Relaxed surfaces of Mo5Al13 (C2/m)

Miller indices refer to the conventional cell with roughly a = 9.2 Å, b = 3.6 Å, c = 16.5 Å, beta = 97.8°. A slab's termination, or an adsorbate's site, needn't be the most stable one. Unless it was free, the lattice is the bulk crystal's, which may come from another functional.

A (115) slab (65 Al and 25 Mo atoms, net moment 2.5 μB), relaxed in r2SCAN:
90
Lattice="4.9349 0 0 -0.4748 23.9702 0 0 0 23.981" pbc="T T F"
Al 0.498 7.398 7.151
Al 2.986 8.753 7.196
Al 2.99 6.013 7.315
Al 2.931 11.311 7.284
Al 0.541 12.717 7.262
Al 2.893 16.769 7.348
Al 0.302 18.053 7.286
Al 0.696 2.123 7.442
Al 3.019 3.419 7.372
Al 0.227 20.638 7.407
Al 2.779 22.072 7.39
Mo 0.441 10.055 7.496
Al 2.893 14.177 7.529
Mo 2.681 19.427 7.615
Al 0.207 23.521 7.649
Mo 0.496 4.776 7.692
Mo 0.456 15.393 7.748
Mo 3.182 0.772 7.897
Al 1.549 8.784 9.521
Mo 3.937 12.674 9.482
Al 1.555 6.163 9.627
Al 3.988 10.108 9.577
Al 1.504 11.407 9.597
Al 3.771 18.082 9.63
Mo 1.224 22.016 9.605
Al 1.555 3.468 9.726
Al 3.978 4.846 9.713
Mo 4.027 7.464 9.651
Mo 1.281 16.76 9.718
Al 1.27 19.449 9.694
Al 3.725 20.738 9.718
Al 1.363 13.986 9.83
Al 3.793 15.346 9.839
Mo 3.997 2.177 9.856
Al 1.565 0.727 9.965
Al 3.596 23.327 9.957
Mo 2.62 10.144 11.733
Al 0.213 9.002 11.819
Al 0.195 6.311 11.912
Al 2.69 7.611 11.872
Al 0.042 11.711 11.884
Mo -0.09 19.496 11.853
Mo 2.665 4.991 11.99
Al 2.585 12.895 11.976
Al 2.415 15.608 12.022
Al -0.04 16.976 11.99
Al 2.44 18.344 11.959
Al 2.269 21.056 12.005
Al 2.639 2.37 12.109
Al 0.2 3.67 12.069
Mo 0.01 14.455 12.128
Al -0.122 22.241 12.097
Al 0.182 0.98 12.162
Mo 2.235 23.807 12.248
Al 3.765 9.254 14.016
Al 1.259 10.624 14.024
Mo 1.332 7.804 14.125
Al 1.062 18.605 14.142
Al 3.492 19.966 14.151
Mo 1.302 2.517 14.33
Al 1.351 5.135 14.268
Al 3.775 6.513 14.255
Al 1.13 13.213 14.263
Al 3.585 14.502 14.287
Mo 3.574 17.191 14.263
Al 3.774 3.818 14.354
Mo 3.631 11.936 14.376
Al 1.084 15.869 14.351
Al 3.351 22.544 14.384
Al 0.867 23.843 14.404
Al 3.78 1.198 14.46
Mo 0.918 21.278 14.499
Mo 2.147 9.209 16.084
Mo 4.399 18.559 16.233
Mo -0.101 5.205 16.289
Al 4.648 10.43 16.332
Mo 2.174 14.524 16.366
Al 4.634 7.858 16.539
Al 1.962 19.775 16.452
Mo 4.414 23.896 16.485
Al 2.311 6.562 16.609
Al 2.076 11.879 16.591
Al 4.628 13.313 16.574
Al 1.962 17.182 16.633
Al 2.34 3.968 16.666
Al 4.553 15.898 16.695
Al 4.314 21.235 16.719
Al 1.924 22.64 16.697
Al 2.344 1.228 16.785
Al 4.832 2.583 16.83

A (31-3) slab (65 Al and 25 Mo atoms, net moment 5.8 μB), relaxed in r2SCAN:
90
Lattice="7.1173 0 0 -2.7245 16.9466 0 0 0 23.6648" pbc="T T F"
Al 4.785 13.743 7.122
Al 3.7 0.43 7.167
Al 0.663 7.096 7.213
Al 2.08 12.735 7.246
Al 0.296 14.597 7.229
Al -1.659 16.536 7.247
Al 5.094 6.106 7.316
Al 6.362 1.397 7.397
Al 4.361 3.35 7.401
Al 3.311 7.98 7.384
Al 1.33 9.97 7.389
Al 4.035 10.822 7.414
Mo -0.565 11.79 7.442
Al -0.027 4.178 7.46
Mo 2.47 5.183 7.484
Mo 2.848 15.527 7.492
Mo 1.835 2.267 7.61
Mo -1.229 8.922 7.571
Mo 3.828 12.654 9.441
Mo -0.277 5.981 9.504
Al -0.712 13.399 9.523
Al 1.907 14.356 9.527
Al 4.563 15.325 9.512
Al 5.38 0.206 9.577
Al 3.531 2.111 9.644
Al 2.293 6.773 9.595
Al 4.971 7.73 9.63
Al 0.472 8.731 9.617
Al -1.452 10.627 9.647
Al 1.229 11.546 9.603
Mo 0.064 16.227 9.588
Al 0.931 1.123 9.662
Mo 6.147 2.851 9.72
Al 1.595 3.994 9.686
Al 4.25 4.918 9.657
Mo 3.104 9.499 9.655
Al 2.931 11.329 11.707
Mo 1.035 13.353 11.72
Al 3.651 14.118 11.733
Mo 0 0 11.832
Al 5.947 4.686 11.771
Mo 4.058 6.687 11.782
Al -0.432 7.498 11.79
Al 2.196 8.473 11.832
Al -0.865 15.087 11.758
Al 1.774 16.022 11.806
Al 2.619 0.924 11.858
Al 5.258 1.86 11.907
Al 0.741 2.829 11.932
Mo 3.358 3.593 11.945
Al 4.825 9.448 11.875
Mo 0.335 10.26 11.882
Al -1.554 12.261 11.893
Al 1.462 5.618 11.957
Mo -1.754 14.095 13.945
Al 5.845 6.319 14.018
Mo 1.289 7.448 14.01
Al 3.921 8.216 14.047
Al -0.578 9.217 14.035
Al 0.143 12.029 14.007
Al 2.798 12.953 13.978
Al 0.862 14.836 14.021
Al 3.462 15.824 14.003
Mo 4.329 0.72 14.077
Al 2.486 2.591 14.138
Al 5.105 3.547 14.142
Al 3.163 5.4 14.062
Al 2.099 10.173 14.07
Al -0.987 16.741 14.088
Al -0.171 1.622 14.153
Mo 0.565 4.293 14.224
Mo 4.67 10.966 14.161
Mo 5.622 8.024 16.094
Mo 2.558 14.68 16.055
Mo 1.545 1.42 16.173
Mo 4.958 5.157 16.223
Mo 1.923 11.764 16.18
Al 4.42 12.768 16.205
Al 0.357 6.124 16.251
Al 3.063 6.977 16.275
Al 1.082 8.967 16.281
Al -0.702 10.841 16.348
Al 0.032 13.597 16.264
Al -1.969 15.55 16.268
Al 6.051 0.411 16.418
Al 4.097 2.349 16.436
Al 2.313 4.212 16.418
Al -0.392 3.204 16.543
Al 3.73 9.851 16.452
Al 0.693 16.516 16.497

A (001) slab (26 Al and 10 Mo atoms, net moment 1.2 μB), relaxed in r2SCAN with the first 18 atoms held:
36
Lattice="4.9349 0 0 -2.2701 6.7456 0 0 0 30.7071" pbc="T T F"
Al 2.441 2.935 11.789
Al -1.161 6.307 11.789
Mo 3.524 0.557 12.413
Mo -0.079 3.93 12.413
Al 0.962 1.569 13.572
Al 2.295 4.942 13.572
Al 3.493 2.519 14.399
Al -0.109 5.892 14.399
Mo 4.537 0.157 15.465
Mo 0.935 3.53 15.465
Al 2.026 1.149 16.2
Al 3.359 4.522 16.2
Al -0.435 2.121 17.121
Al 0.898 5.494 17.121
Al 2.039 3.094 18.042
Al -1.563 6.466 18.042
Mo 3.131 0.713 18.777
Mo -0.472 4.086 18.777
Al 1.444 1.373 7.433
Al 3.873 2.373 8.162
Al 0.333 5.726 8.165
Mo 0.002 0.022 9.128
Mo 1.308 3.356 9.111
Al 2.449 0.974 9.942
Al -1.186 4.379 9.855
Al -0.011 1.961 10.802
Al 1.339 5.312 10.789
Al 0.527 1.725 19.812
Al 1.884 5.121 19.82
Al 3.043 2.662 20.716
Al -0.583 6.109 20.662
Mo 4.067 0.351 21.63
Mo 0.415 3.722 21.559
Al 1.475 1.423 22.447
Al 2.768 4.692 22.437
Al 0.224 5.738 23.21

A (20-3) slab (39 Al and 15 Mo atoms, net moment 2 μB), relaxed in r2SCAN with the first 21 atoms held:
54
Lattice="3.6264 0 0 1.8132 19.7504 0 0 0 26.376" pbc="T T F"
Al 1.813 1.035 11.038
Al 3.626 8.55 11.314
Al 1.813 16.065 11.591
Al 1.813 3.87 11.786
Al 3.626 11.398 12.001
Al 1.813 18.935 12.133
Al 1.813 6.676 12.37
Mo 3.626 1.864 12.616
Al 3.626 14.182 12.585
Mo 1.813 9.466 12.888
Mo 3.626 17.101 13.188
Mo 3.626 4.985 13.488
Al 1.813 0.269 13.791
Mo 1.813 12.588 13.76
Al 3.626 7.775 14.006
Al 1.813 15.267 14.243
Al 1.813 3.053 14.375
Al 3.626 10.581 14.59
Al 1.813 18.136 14.785
Al 1.813 5.901 15.062
Al 3.626 13.416 15.338
Al 3.626 3.507 7.446
Al 1.813 11.189 7.622
Al 3.626 6.398 8.195
Al 1.813 1.67 8.368
Al 1.813 14.003 8.455
Al 3.626 9.305 8.643
Mo 1.813 4.579 8.915
Al 1.813 16.936 8.892
Mo 3.626 12.133 9.153
Mo 3.626 0.052 9.53
Mo 1.813 7.626 9.729
Al 3.626 2.869 10.025
Mo 3.626 15.203 10.009
Al 1.813 10.421 10.261
Al 3.626 17.997 10.399
Al 3.626 5.662 10.701
Al 1.813 13.219 10.932
Al 3.626 1.249 15.44
Al 1.813 8.79 15.675
Al 3.626 16.208 15.98
Al 3.626 3.999 16.22
Al 1.813 11.58 16.346
Mo 3.626 18.999 16.366
Mo 3.626 6.854 16.623
Mo 1.813 14.396 16.847
Mo 1.813 2.287 17.159
Mo 3.626 9.874 17.462
Al 1.813 17.307 17.469
Al 1.813 5.134 17.699
Al 3.626 0.505 17.923
Al 3.626 12.775 18.004
Al 1.813 8.036 18.176
Al 1.813 10.938 18.924
